Relaxed surfaces of Mn9Al5Cu2 (P4/mmm)

Miller indices refer to the conventional cell with roughly a = 3.9 Å, c = 14.3 Å. A slab's termination, or an adsorbate's site, needn't be the most stable one. Unless it was free, the lattice is the bulk crystal's, which may come from another functional.

A (001) slab (10 Al, 4 Cu and 18 Mn atoms, net moment 1.7 μB), relaxed in r2SCAN with the first 20 atoms held:
32
Lattice="3.8647 0 0 0 3.8647 0 0 0 41.5677" pbc="T T F"
Mn 1.932 0 12.601
Mn 0 1.932 12.601
Al 0 0 14.407
Cu 1.932 1.932 14.418
Mn 1.932 0 16.213
Mn 0 1.932 16.213
Mn 0 0 18.05
Al 1.932 1.932 18.05
Mn 1.932 0 19.886
Mn 0 1.932 19.886
Al 0 0 21.692
Cu 1.932 1.932 21.682
Mn 1.932 0 23.498
Mn 0 1.932 23.498
Al 0 0 25.32
Al 1.932 1.932 25.32
Mn 1.932 0 27.143
Mn 0 1.932 27.143
Al 0 0 28.949
Cu 1.932 1.932 28.959
Al 0 0 7.22
Cu 1.932 1.932 7.279
Mn 1.932 0 8.968
Mn 0 1.932 8.968
Al 0 0 10.781
Al 1.932 1.932 10.781
Mn 1.932 0 30.756
Mn 0 1.932 30.756
Al 1.932 1.932 32.546
Mn 0 0 32.616
Mn 1.932 0 34.447
Mn 0 1.932 34.447

A (001) slab (10 Al, 4 Cu and 18 Mn atoms, net moment 0.9 μB), relaxed in r2SCAN with the first 20 atoms held:
32
Lattice="3.8647 0 0 0 3.8647 0 0 0 41.5571" pbc="T T F"
Al 0 0 12.59
Cu 1.932 1.932 12.601
Mn 1.932 0 14.397
Mn 0 1.932 14.397
Mn 0 0 16.233
Al 1.932 1.932 16.233
Mn 1.932 0 18.069
Mn 0 1.932 18.069
Al 0 0 19.876
Cu 1.932 1.932 19.865
Mn 1.932 0 21.682
Mn 0 1.932 21.682
Al 0 0 23.504
Al 1.932 1.932 23.504
Mn 1.932 0 25.326
Mn 0 1.932 25.326
Al 0 0 27.132
Cu 1.932 1.932 27.143
Mn 1.932 0 28.938
Mn 0 1.932 28.938
Mn 1.932 0 7.151
Mn 0 1.932 7.151
Al 0 0 8.971
Al 1.932 1.932 8.978
Mn 1.932 0 10.784
Mn 0 1.932 10.784
Mn 0 0 30.753
Al 1.932 1.932 30.778
Mn 1.932 0 32.579
Mn 0 1.932 32.579
Al 0 0 34.291
Cu 1.932 1.932 34.26

A (100) slab (30 Al, 12 Cu and 54 Mn atoms), relaxed in r2SCAN with the first 32 atoms held:
96
Lattice="3.8647 0 0 0 29.0832 0 0 0 23.9418" pbc="T T F"
Mn 0 0 11.005
Mn 1.932 1.836 11.005
Al 0 3.643 11.005
Mn 1.932 5.449 11.005
Al 0 7.271 11.005
Mn 1.932 9.093 11.005
Al 0 10.899 11.005
Mn 1.932 12.705 11.005
Mn 0 14.542 11.005
Mn 1.932 16.378 11.005
Al 0 18.184 11.005
Mn 1.932 19.99 11.005
Al 0 21.812 11.005
Mn 1.932 23.635 11.005
Al 0 25.441 11.005
Mn 1.932 27.247 11.005
Al 1.932 0 12.937
Mn 0 1.836 12.937
Cu 1.932 3.632 12.937
Mn 0 5.449 12.937
Al 1.932 7.271 12.937
Mn 0 9.093 12.937
Cu 1.932 10.91 12.937
Mn 0 12.705 12.937
Al 1.932 14.542 12.937
Mn 0 16.378 12.937
Cu 1.932 18.173 12.937
Mn 0 19.99 12.937
Al 1.932 21.812 12.937
Mn 0 23.635 12.937
Cu 1.932 25.451 12.937
Mn 0 27.247 12.937
Mn 0 0 7.122
Mn 1.932 1.862 7.109
Mn 1.932 5.425 7.081
Al 0 7.271 7.08
Mn 1.932 9.117 7.081
Mn 1.932 12.68 7.109
Mn 0 14.542 7.122
Mn 1.932 16.403 7.109
Mn 1.932 19.967 7.081
Al 0 21.812 7.08
Mn 1.932 23.658 7.081
Mn 1.932 27.221 7.109
Al 0 3.634 7.153
Al 0 10.908 7.153
Al 0 18.175 7.153
Al 0 25.449 7.153
Cu 1.932 3.659 9.044
Al 1.932 7.271 9.043
Cu 1.932 10.882 9.044
Cu 1.932 18.201 9.044
Al 1.932 21.812 9.043
Cu 1.932 25.424 9.044
Al 1.932 0 9.073
Mn 0 1.823 9.079
Mn 0 5.489 9.058
Mn 0 9.053 9.058
Mn 0 12.719 9.079
Al 1.932 14.542 9.073
Mn 0 16.364 9.079
Mn 0 20.03 9.058
Mn 0 23.594 9.058
Mn 0 27.26 9.079
Al 0 3.659 14.841
Al 0 10.882 14.841
Al 0 18.201 14.841
Al 0 25.424 14.841
Mn 1.932 1.797 14.865
Mn 1.932 5.513 14.885
Al 0 7.271 14.945
Mn 1.932 9.028 14.885
Mn 1.932 12.744 14.865
Mn 1.932 16.339 14.865
Mn 1.932 20.055 14.885
Al 0 21.812 14.945
Mn 1.932 23.57 14.885
Mn 1.932 27.286 14.865
Mn 0 0 14.959
Mn 0 14.542 14.959
Cu 1.932 3.639 16.561
Cu 1.932 10.903 16.561
Cu 1.932 18.18 16.561
Cu 1.932 25.445 16.561
Al 1.932 0 16.877
Mn 0 1.925 16.918
Mn 0 5.358 16.944
Al 1.932 7.271 16.897
Mn 0 9.184 16.944
Mn 0 12.616 16.918
Al 1.932 14.542 16.877
Mn 0 16.467 16.918
Mn 0 19.899 16.944
Al 1.932 21.812 16.897
Mn 0 23.725 16.944
Mn 0 27.158 16.918

A (201) slab (30 Al, 12 Cu and 54 Mn atoms, net moment 0.3 μB), relaxed in r2SCAN with the first 34 atoms held:
96
Lattice="3.8647 0 0 0 29.3388 0 0 0 25.7731" pbc="T T F"
Mn 1.932 12.085 10.971
Mn 0 26.755 10.971
Mn 0 13.906 11.213
Al 1.932 28.575 11.213
Mn 0 1.057 11.455
Mn 1.932 15.726 11.455
Cu 1.932 2.837 11.691
Al 0 17.517 11.693
Mn 0 4.638 11.931
Mn 1.932 19.307 11.931
Al 1.932 6.444 12.171
Al 0 21.113 12.171
Mn 0 8.25 12.411
Mn 1.932 22.919 12.411
Al 0 24.71 12.649
Cu 1.932 10.051 12.65
Mn 0 11.831 12.887
Mn 1.932 26.5 12.887
Al 1.932 13.651 13.128
Mn 0 28.321 13.128
Mn 1.932 0.802 13.37
Mn 0 15.472 13.37
Al 0 2.593 13.608
Cu 1.932 17.251 13.607
Mn 1.932 4.383 13.846
Mn 0 19.052 13.846
Al 0 6.189 14.086
Al 1.932 20.859 14.086
Mn 1.932 7.996 14.326
Mn 0 22.665 14.326
Al 0 9.786 14.564
Cu 1.932 24.466 14.566
Mn 1.932 11.576 14.802
Mn 0 26.246 14.802
Mn 0 27.273 7.132
Mn 0 14.535 7.307
Al 1.932 29.097 7.341
Mn 0 1.671 7.534
Mn 1.932 16.253 7.686
Mn 0 5.076 7.95
Al 0 17.978 7.876
Mn 1.932 19.774 8.041
Cu 1.932 3.325 8.107
Al 1.932 6.962 8.244
Al 0 21.613 8.269
Mn 0 8.858 8.441
Mn 1.932 23.438 8.498
Al 0 25.203 8.84
Mn 0 12.253 8.906
Cu 1.932 10.515 9.028
Mn 1.932 26.969 9.032
Al 1.932 14.099 9.24
Mn 0 28.837 9.238
Mn 1.932 1.28 9.552
Mn 0 15.961 9.587
Al 0 3.118 9.811
Cu 1.932 17.793 9.767
Mn 1.932 4.963 10.012
Mn 0 19.6 10.005
Al 0 6.711 10.181
Al 1.932 21.368 10.226
Mn 1.932 8.446 10.466
Mn 0 23.14 10.462
Cu 1.932 24.951 10.698
Al 0 10.272 10.753
Al 1.932 28.07 15.034
Mn 0 13.411 15.083
Mn 0 0.538 15.287
Mn 1.932 15.185 15.27
Al 0 17.021 15.483
Cu 1.932 2.348 15.559
Mn 0 4.165 15.778
Mn 1.932 18.846 15.776
Al 1.932 5.93 16.026
Al 0 20.572 16.047
Mn 0 7.694 16.24
Mn 1.932 22.327 16.244
Cu 1.932 9.533 16.492
Al 0 24.234 16.522
Mn 0 11.394 16.741
Mn 1.932 26.035 16.741
Al 1.932 13.185 17.029
Mn 0 27.802 16.977
Cu 1.932 16.785 17.205
Mn 1.932 0.31 17.253
Mn 0 15.06 17.328
Al 0 2.085 17.434
Mn 1.932 3.847 17.728
Mn 0 18.426 17.799
Al 0 5.666 17.981
Al 1.932 20.299 18.008
Cu 1.932 23.887 18.13
Mn 1.932 7.488 18.211
Mn 0 22.121 18.248
Al 0 9.272 18.341
Mn 1.932 11.016 18.625

A (101) slab (30 Al, 12 Cu and 54 Mn atoms), relaxed in r2SCAN with the first 36 atoms held:
96
Lattice="3.8647 0 0 0 30.0928 0 0 0 25.4815" pbc="T T F"
Mn 0 4.769 10.875
Mn 1.932 12.279 10.871
Mn 0 19.816 10.875
Mn 1.932 27.325 10.871
Al 1.932 6.531 11.343
Mn 0 14.054 11.343
Al 1.932 21.577 11.343
Mn 0 29.1 11.343
Mn 1.932 0.782 11.815
Mn 0 8.292 11.811
Mn 1.932 15.829 11.815
Mn 0 23.338 11.811
Al 0 2.528 12.279
Cu 1.932 10.047 12.278
Al 0 17.574 12.279
Cu 1.932 25.094 12.278
Mn 1.932 4.273 12.743
Mn 0 11.783 12.739
Mn 1.932 19.32 12.743
Mn 0 26.829 12.739
Al 0 6.034 13.211
Al 1.932 13.557 13.211
Al 0 21.081 13.211
Al 1.932 28.604 13.211
Mn 0 0.286 13.682
Mn 1.932 7.795 13.679
Mn 0 15.332 13.682
Mn 1.932 22.842 13.679
Cu 1.932 2.021 14.143
Al 0 9.541 14.143
Cu 1.932 17.067 14.143
Al 0 24.587 14.143
Mn 0 3.777 14.61
Mn 1.932 11.286 14.606
Mn 0 18.823 14.61
Mn 1.932 26.333 14.606
Mn 0 5.78 7.069
Mn 0 20.827 7.069
Mn 0 0.108 7.549
Al 1.932 7.555 7.531
Mn 0 15.155 7.549
Al 1.932 22.601 7.531
Mn 0 9.397 7.961
Mn 0 24.443 7.961
Mn 1.932 1.79 8.103
Mn 1.932 16.836 8.103
Al 0 3.528 8.542
Al 0 18.574 8.542
Cu 1.932 10.962 8.744
Cu 1.932 26.008 8.744
Mn 0 12.7 8.842
Mn 0 27.746 8.842
Mn 1.932 5.28 8.972
Mn 1.932 20.326 8.972
Al 0 7.033 9.44
Al 1.932 14.501 9.415
Al 0 22.079 9.44
Al 1.932 29.547 9.415
Mn 1.932 8.731 9.909
Mn 1.932 23.777 9.909
Mn 0 1.287 9.965
Mn 0 16.334 9.965
Cu 1.932 3.035 10.405
Al 0 10.508 10.431
Cu 1.932 18.081 10.405
Al 0 25.554 10.431
Al 1.932 5.532 15.085
Mn 0 13.037 15.09
Al 1.932 20.578 15.085
Mn 0 28.083 15.09
Mn 0 7.265 15.531
Mn 1.932 14.79 15.522
Mn 0 22.312 15.531
Mn 1.932 29.836 15.522
Cu 1.932 9.047 16.021
Cu 1.932 24.093 16.021
Al 0 1.566 16.055
Al 0 16.612 16.055
Mn 1.932 3.3 16.525
Mn 0 10.843 16.501
Mn 1.932 18.347 16.525
Mn 0 25.889 16.501
Al 0 5.031 16.994
Al 1.932 12.554 17.004
Al 0 20.078 16.994
Al 1.932 27.6 17.004
Mn 1.932 6.795 17.447
Mn 1.932 21.842 17.447
Mn 0 14.307 17.487
Mn 0 29.353 17.487
Cu 1.932 0.973 17.619
Cu 1.932 16.019 17.619
Al 0 8.54 17.827
Al 0 23.586 17.827
Mn 1.932 10.23 18.33
Mn 1.932 25.277 18.33

A (114) slab with H added as an adsorbate (40 Al, 16 Cu, 1 H and 72 Mn atoms), relaxed in RPBE with the first 64 atoms held:
129
Lattice="5.467 0 0 0 36.1666 0 0 0 20.8545" pbc="T T F"
Al 2.733 14.012 5.74
Al 2.733 32.096 5.74
Al 0 4.929 5.762
Al 0 14.005 5.789
Al 0 23.012 5.762
Al 0 32.088 5.789
Al 0 0.418 5.878
Mn 1.355 7.169 5.93
Mn 4.112 7.169 5.93
Al 0 9.417 5.879
Mn 1.374 11.691 5.86
Mn 4.093 11.691 5.86
Mn 1.372 16.263 5.927
Mn 4.095 16.263 5.927
Al 0 18.501 5.878
Mn 1.355 25.252 5.93
Mn 4.112 25.252 5.93
Al 0 27.5 5.879
Mn 1.374 29.774 5.86
Mn 4.093 29.774 5.86
Mn 1.372 34.347 5.927
Mn 4.095 34.347 5.927
Cu 2.733 0.447 6.001
Mn 1.346 2.709 5.957
Mn 4.121 2.709 5.957
Mn 2.733 4.977 6.012
Cu 2.733 9.415 5.995
Cu 2.733 18.531 6.001
Mn 1.346 20.792 5.957
Mn 4.121 20.792 5.957
Mn 2.733 23.06 6.012
Cu 2.733 27.498 5.995
Mn 1.369 14.577 8.046
Mn 4.098 14.577 8.046
Mn 1.369 32.661 8.046
Mn 4.098 32.661 8.046
Mn 1.356 1.027 8.123
Mn 4.111 1.027 8.123
Mn 0 3.328 8.061
Al 2.733 3.256 8.133
Mn 1.347 5.477 8.068
Mn 4.12 5.477 8.068
Cu 0 7.798 8.123
Al 2.733 7.764 8.149
Mn 1.36 10.072 8.126
Mn 4.107 10.072 8.126
Al 0 12.345 8.059
Al 2.733 12.344 8.052
Al 2.733 16.848 8.147
Cu 0 16.858 8.102
Mn 1.356 19.11 8.123
Mn 4.111 19.11 8.123
Al 2.733 21.339 8.133
Mn 0 21.411 8.061
Mn 1.347 23.56 8.068
Mn 4.12 23.56 8.068
Al 2.733 25.847 8.149
Cu 0 25.882 8.123
Mn 1.36 28.155 8.126
Mn 4.107 28.155 8.126
Al 0 30.429 8.059
Al 2.733 30.427 8.052
Cu 0 34.942 8.102
Al 2.733 34.931 8.147
Al 0 1.693 10.219
Mn 1.373 3.925 10.233
Mn 4.094 3.925 10.233
Al 0 6.186 10.211
Mn 1.374 12.967 10.23
Mn 4.093 12.967 10.23
Cu 2.733 15.239 10.233
Al 0 15.274 10.207
Al 0 19.784 10.221
Mn 1.378 22.012 10.233
Mn 4.089 22.012 10.233
Al 0 24.274 10.208
Mn 1.374 31.046 10.228
Mn 4.093 31.046 10.228
Al 0 33.347 10.204
Cu 2.733 33.32 10.233
Mn 2.733 1.659 10.312
Cu 2.733 6.174 10.254
Mn 1.366 8.459 10.307
Mn 4.101 8.459 10.307
Al 0 10.694 10.304
Al 2.733 10.693 10.298
Mn 1.386 17.561 10.286
Mn 4.081 17.561 10.286
Mn 2.733 19.714 10.296
Cu 2.733 24.263 10.254
Mn 1.365 26.544 10.309
Mn 4.102 26.544 10.309
Al 0 28.778 10.303
Al 2.733 28.776 10.297
Mn 1.377 35.635 10.295
Mn 4.09 35.635 10.295
Mn 0 18.064 12.34
Mn 0 0.012 12.427
Mn 1.35 2.242 12.407
Mn 4.117 2.242 12.407
Cu 0 4.518 12.352
Mn 1.364 6.763 12.435
Mn 4.103 6.763 12.435
Cu 0 13.624 12.361
Mn 1.38 15.869 12.425
Mn 4.087 15.869 12.425
Mn 1.387 20.332 12.4
Mn 4.08 20.332 12.4
Cu 0 22.594 12.356
Mn 1.361 24.859 12.427
Mn 4.105 24.859 12.427
Cu 0 31.706 12.358
Mn 1.371 33.959 12.418
Mn 4.096 33.959 12.418
Al 2.733 4.506 12.467
Mn 1.359 11.345 12.498
Mn 4.108 11.345 12.498
Al 2.733 13.62 12.478
Al 2.733 22.622 12.481
Mn 1.361 29.433 12.496
Mn 4.106 29.433 12.496
Al 2.733 31.711 12.473
Al 2.733 0.046 12.56
Al 0 9.021 12.616
Al 2.733 9.032 12.566
Al 2.733 18.11 12.593
Al 0 27.111 12.615
Al 2.733 27.118 12.566
H 0 1.668 13.469

A (114) slab with H added as an adsorbate (40 Al, 16 Cu, 1 H and 72 Mn atoms, net moment 1.2 μB), relaxed in RPBE with the first 64 atoms held:
129
Lattice="5.467 0 0 0 36.1666 0 0 0 20.8545" pbc="T T F"
Al 2.733 14.012 5.74
Al 2.733 32.096 5.74
Al 0 4.929 5.762
Al 0 14.005 5.789
Al 0 23.012 5.762
Al 0 32.088 5.789
Al 0 0.418 5.878
Mn 1.355 7.169 5.93
Mn 4.112 7.169 5.93
Al 0 9.417 5.879
Mn 1.374 11.691 5.86
Mn 4.093 11.691 5.86
Mn 1.372 16.263 5.927
Mn 4.095 16.263 5.927
Al 0 18.501 5.878
Mn 1.355 25.252 5.93
Mn 4.112 25.252 5.93
Al 0 27.5 5.879
Mn 1.374 29.774 5.86
Mn 4.093 29.774 5.86
Mn 1.372 34.347 5.927
Mn 4.095 34.347 5.927
Cu 2.733 0.447 6.001
Mn 1.346 2.709 5.957
Mn 4.121 2.709 5.957
Mn 2.733 4.977 6.012
Cu 2.733 9.415 5.995
Cu 2.733 18.531 6.001
Mn 1.346 20.792 5.957
Mn 4.121 20.792 5.957
Mn 2.733 23.06 6.012
Cu 2.733 27.498 5.995
Mn 1.369 14.577 8.046
Mn 4.098 14.577 8.046
Mn 1.369 32.661 8.046
Mn 4.098 32.661 8.046
Mn 1.356 1.027 8.123
Mn 4.111 1.027 8.123
Mn 0 3.328 8.061
Al 2.733 3.256 8.133
Mn 1.347 5.477 8.068
Mn 4.12 5.477 8.068
Cu 0 7.798 8.123
Al 2.733 7.764 8.149
Mn 1.36 10.072 8.126
Mn 4.107 10.072 8.126
Al 0 12.345 8.059
Al 2.733 12.344 8.052
Al 2.733 16.848 8.147
Cu 0 16.858 8.102
Mn 1.356 19.11 8.123
Mn 4.111 19.11 8.123
Al 2.733 21.339 8.133
Mn 0 21.411 8.061
Mn 1.347 23.56 8.068
Mn 4.12 23.56 8.068
Al 2.733 25.847 8.149
Cu 0 25.882 8.123
Mn 1.36 28.155 8.126
Mn 4.107 28.155 8.126
Al 0 30.429 8.059
Al 2.733 30.427 8.052
Cu 0 34.942 8.102
Al 2.733 34.931 8.147
Al 0 1.702 10.221
Mn 1.378 3.93 10.233
Mn 4.089 3.93 10.233
Al 0 6.192 10.209
Mn 1.374 12.97 10.229
Mn 4.093 12.97 10.229
Cu 2.733 15.243 10.234
Al 0 15.277 10.207
Al 0 19.784 10.216
Mn 1.367 22.011 10.237
Mn 4.1 22.011 10.237
Al 0 24.274 10.193
Mn 1.374 31.051 10.23
Mn 4.093 31.051 10.23
Cu 2.733 33.323 10.234
Al 0 33.357 10.207
Mn 2.733 1.632 10.296
Cu 2.733 6.181 10.254
Mn 1.365 8.464 10.309
Mn 4.102 8.464 10.309
Al 0 10.698 10.303
Al 2.733 10.697 10.297
Mn 1.386 17.565 10.287
Mn 4.081 17.565 10.287
Mn 2.733 19.721 10.292
Cu 2.733 24.265 10.25
Mn 1.365 26.544 10.309
Mn 4.102 26.544 10.309
Al 0 28.781 10.3
Al 2.733 28.775 10.298
Mn 1.386 35.645 10.286
Mn 4.081 35.645 10.286
Mn 0 18.077 12.341
Mn 0 36.147 12.339
Mn 1.387 2.249 12.4
Mn 4.08 2.249 12.4
Cu 0 4.511 12.356
Mn 1.361 6.778 12.428
Mn 4.106 6.778 12.428
Cu 0 13.633 12.36
Mn 1.38 15.88 12.425
Mn 4.087 15.88 12.425
Mn 1.382 20.349 12.389
Mn 4.085 20.349 12.389
Cu 0 22.623 12.41
Al 2.733 22.65 12.438
Mn 1.342 24.859 12.405
Mn 4.125 24.859 12.405
Cu 0 31.705 12.361
Mn 1.38 33.952 12.425
Mn 4.087 33.952 12.425
Al 2.733 4.541 12.48
Mn 1.36 11.353 12.496
Mn 4.107 11.353 12.496
Al 2.733 13.629 12.475
Mn 1.361 29.424 12.496
Mn 4.106 29.424 12.496
Al 2.733 31.702 12.48
Al 2.733 0.027 12.592
Al 0 9.031 12.616
Al 2.733 9.039 12.567
Al 2.733 18.125 12.591
Al 0 27.112 12.6
Al 2.733 27.09 12.571
H 0 24.167 13.376

A (114) slab with H added as an adsorbate (40 Al, 16 Cu, 1 H and 72 Mn atoms, net moment 0.6 μB), relaxed in RPBE with the first 64 atoms held:
129
Lattice="5.467 0 0 0 36.1666 0 0 0 20.8545" pbc="T T F"
Al 2.733 14.012 5.74
Al 2.733 32.096 5.74
Al 0 4.929 5.762
Al 0 14.005 5.789
Al 0 23.012 5.762
Al 0 32.088 5.789
Al 0 0.418 5.878
Mn 1.355 7.169 5.93
Mn 4.112 7.169 5.93
Al 0 9.417 5.879
Mn 1.374 11.691 5.86
Mn 4.093 11.691 5.86
Mn 1.372 16.263 5.927
Mn 4.095 16.263 5.927
Al 0 18.501 5.878
Mn 1.355 25.252 5.93
Mn 4.112 25.252 5.93
Al 0 27.5 5.879
Mn 1.374 29.774 5.86
Mn 4.093 29.774 5.86
Mn 1.372 34.347 5.927
Mn 4.095 34.347 5.927
Cu 2.733 0.447 6.001
Mn 1.346 2.709 5.957
Mn 4.121 2.709 5.957
Mn 2.733 4.977 6.012
Cu 2.733 9.415 5.995
Cu 2.733 18.531 6.001
Mn 1.346 20.792 5.957
Mn 4.121 20.792 5.957
Mn 2.733 23.06 6.012
Cu 2.733 27.498 5.995
Mn 1.369 14.577 8.046
Mn 4.098 14.577 8.046
Mn 1.369 32.661 8.046
Mn 4.098 32.661 8.046
Mn 1.356 1.027 8.123
Mn 4.111 1.027 8.123
Mn 0 3.328 8.061
Al 2.733 3.256 8.133
Mn 1.347 5.477 8.068
Mn 4.12 5.477 8.068
Cu 0 7.798 8.123
Al 2.733 7.764 8.149
Mn 1.36 10.072 8.126
Mn 4.107 10.072 8.126
Al 0 12.345 8.059
Al 2.733 12.344 8.052
Al 2.733 16.848 8.147
Cu 0 16.858 8.102
Mn 1.356 19.11 8.123
Mn 4.111 19.11 8.123
Al 2.733 21.339 8.133
Mn 0 21.411 8.061
Mn 1.347 23.56 8.068
Mn 4.12 23.56 8.068
Al 2.733 25.847 8.149
Cu 0 25.882 8.123
Mn 1.36 28.155 8.126
Mn 4.107 28.155 8.126
Al 0 30.429 8.059
Al 2.733 30.427 8.052
Cu 0 34.942 8.102
Al 2.733 34.931 8.147
Al 0 1.705 10.22
Mn 1.377 3.934 10.233
Mn 4.09 3.934 10.233
Al 0 6.2 10.211
Mn 1.371 12.971 10.227
Mn 4.096 12.971 10.227
Cu 2.733 15.236 10.234
Al 0 15.273 10.211
Al 0 19.78 10.221
Mn 1.378 22.008 10.234
Mn 4.089 22.008 10.234
Al 0 24.271 10.209
Mn 1.373 31.051 10.23
Mn 4.094 31.051 10.23
Cu 2.733 33.325 10.233
Al 0 33.359 10.207
Mn 2.733 1.635 10.297
Cu 2.733 6.186 10.256
Mn 1.37 8.478 10.31
Mn 4.097 8.478 10.31
Al 0 10.704 10.286
Al 2.733 10.715 10.308
Mn 1.387 17.556 10.286
Mn 4.08 17.556 10.286
Mn 2.733 19.71 10.297
Cu 2.733 24.261 10.254
Mn 1.365 26.544 10.309
Mn 4.102 26.544 10.309
Al 0 28.779 10.303
Al 2.733 28.777 10.297
Mn 1.387 35.647 10.287
Mn 4.08 35.647 10.287
Mn 0 18.043 12.335
Mn 0 36.149 12.338
Mn 1.386 2.252 12.398
Mn 4.081 2.252 12.398
Cu 0 4.519 12.355
Mn 1.368 6.785 12.432
Mn 4.099 6.785 12.432
Cu 0 13.618 12.363
Mn 1.383 15.843 12.431
Mn 4.084 15.843 12.431
Mn 1.388 20.32 12.4
Mn 4.079 20.32 12.4
Cu 0 22.586 12.356
Mn 1.362 24.854 12.428
Mn 4.105 24.854 12.428
Cu 0 31.71 12.36
Mn 1.38 33.955 12.425
Mn 4.087 33.955 12.425
Al 2.733 4.543 12.478
Mn 1.327 11.325 12.474
Mn 4.14 11.325 12.474
Al 2.733 13.572 12.471
Al 2.733 22.614 12.48
Mn 1.36 29.43 12.496
Mn 4.107 29.43 12.496
Al 2.733 31.705 12.477
Al 2.733 0.03 12.593
Al 0 9.019 12.598
Al 2.733 9.052 12.564
Al 2.733 18.096 12.592
Al 0 27.108 12.616
Al 2.733 27.117 12.567
H 0 10.886 13.559

A (114) slab with N added as an adsorbate (40 Al, 16 Cu, 72 Mn and 1 N atoms, net moment 1 μB), relaxed in RPBE with the first 64 atoms held:
129
Lattice="5.467 0 0 0 36.1666 0 0 0 20.8545" pbc="T T F"
Al 2.733 14.012 5.74
Al 2.733 32.096 5.74
Al 0 4.929 5.762
Al 0 14.005 5.789
Al 0 23.012 5.762
Al 0 32.088 5.789
Al 0 0.418 5.878
Mn 1.355 7.169 5.93
Mn 4.112 7.169 5.93
Al 0 9.417 5.879
Mn 1.374 11.691 5.86
Mn 4.093 11.691 5.86
Mn 1.372 16.263 5.927
Mn 4.095 16.263 5.927
Al 0 18.501 5.878
Mn 1.355 25.252 5.93
Mn 4.112 25.252 5.93
Al 0 27.5 5.879
Mn 1.374 29.774 5.86
Mn 4.093 29.774 5.86
Mn 1.372 34.347 5.927
Mn 4.095 34.347 5.927
Cu 2.733 0.447 6.001
Mn 1.346 2.709 5.957
Mn 4.121 2.709 5.957
Mn 2.733 4.977 6.012
Cu 2.733 9.415 5.995
Cu 2.733 18.531 6.001
Mn 1.346 20.792 5.957
Mn 4.121 20.792 5.957
Mn 2.733 23.06 6.012
Cu 2.733 27.498 5.995
Mn 1.369 14.577 8.046
Mn 4.098 14.577 8.046
Mn 1.369 32.661 8.046
Mn 4.098 32.661 8.046
Mn 1.356 1.027 8.123
Mn 4.111 1.027 8.123
Mn 0 3.328 8.061
Al 2.733 3.256 8.133
Mn 1.347 5.477 8.068
Mn 4.12 5.477 8.068
Cu 0 7.798 8.123
Al 2.733 7.764 8.149
Mn 1.36 10.072 8.126
Mn 4.107 10.072 8.126
Al 0 12.345 8.059
Al 2.733 12.344 8.052
Al 2.733 16.848 8.147
Cu 0 16.858 8.102
Mn 1.356 19.11 8.123
Mn 4.111 19.11 8.123
Al 2.733 21.339 8.133
Mn 0 21.411 8.061
Mn 1.347 23.56 8.068
Mn 4.12 23.56 8.068
Al 2.733 25.847 8.149
Cu 0 25.882 8.123
Mn 1.36 28.155 8.126
Mn 4.107 28.155 8.126
Al 0 30.429 8.059
Al 2.733 30.427 8.052
Cu 0 34.942 8.102
Al 2.733 34.931 8.147
Al 0 1.698 10.227
Mn 1.384 3.917 10.25
Mn 4.083 3.917 10.25
Al 0 6.186 10.209
Cu 2.733 6.184 10.247
Mn 1.373 12.972 10.229
Mn 4.093 12.972 10.229
Cu 2.733 15.244 10.233
Al 0 15.278 10.207
Al 0 19.787 10.221
Mn 1.378 22.014 10.233
Mn 4.089 22.014 10.233
Al 0 24.274 10.209
Mn 1.375 31.043 10.23
Mn 4.092 31.043 10.23
Al 0 33.331 10.206
Cu 2.733 33.319 10.238
Mn 2.733 1.636 10.277
Mn 1.364 8.467 10.305
Mn 4.102 8.467 10.305
Al 0 10.701 10.304
Al 2.733 10.7 10.297
Mn 1.387 17.564 10.286
Mn 4.08 17.564 10.286
Mn 2.733 19.716 10.297
Cu 2.733 24.263 10.254
Mn 1.365 26.544 10.309
Mn 4.102 26.544 10.309
Al 0 28.775 10.303
Al 2.733 28.774 10.296
Mn 1.363 35.626 10.294
Mn 4.103 35.626 10.294
Cu 0 4.561 12.337
Mn 0 18.069 12.339
Mn 1.398 2.301 12.403
Mn 4.069 2.301 12.403
Mn 1.367 6.787 12.429
Mn 4.1 6.787 12.429
Cu 0 13.632 12.359
Mn 1.38 15.875 12.424
Mn 4.087 15.875 12.424
Mn 1.387 20.335 12.4
Mn 4.08 20.335 12.4
Cu 0 22.595 12.356
Mn 1.361 24.86 12.427
Mn 4.106 24.86 12.427
Cu 0 31.707 12.365
Mn 1.367 33.958 12.426
Mn 4.1 33.958 12.426
Al 2.733 0.054 12.48
Al 2.733 4.538 12.498
Mn 1.359 11.357 12.497
Mn 4.108 11.357 12.497
Al 2.733 13.628 12.476
Al 2.733 22.624 12.481
Mn 1.36 29.431 12.496
Mn 4.107 29.431 12.496
Al 2.733 31.709 12.48
Mn 0 36.158 12.451
Al 0 9.035 12.618
Al 2.733 9.052 12.565
Al 2.733 18.115 12.593
Al 0 27.11 12.616
Al 2.733 27.118 12.567
N 0 1.627 13.325
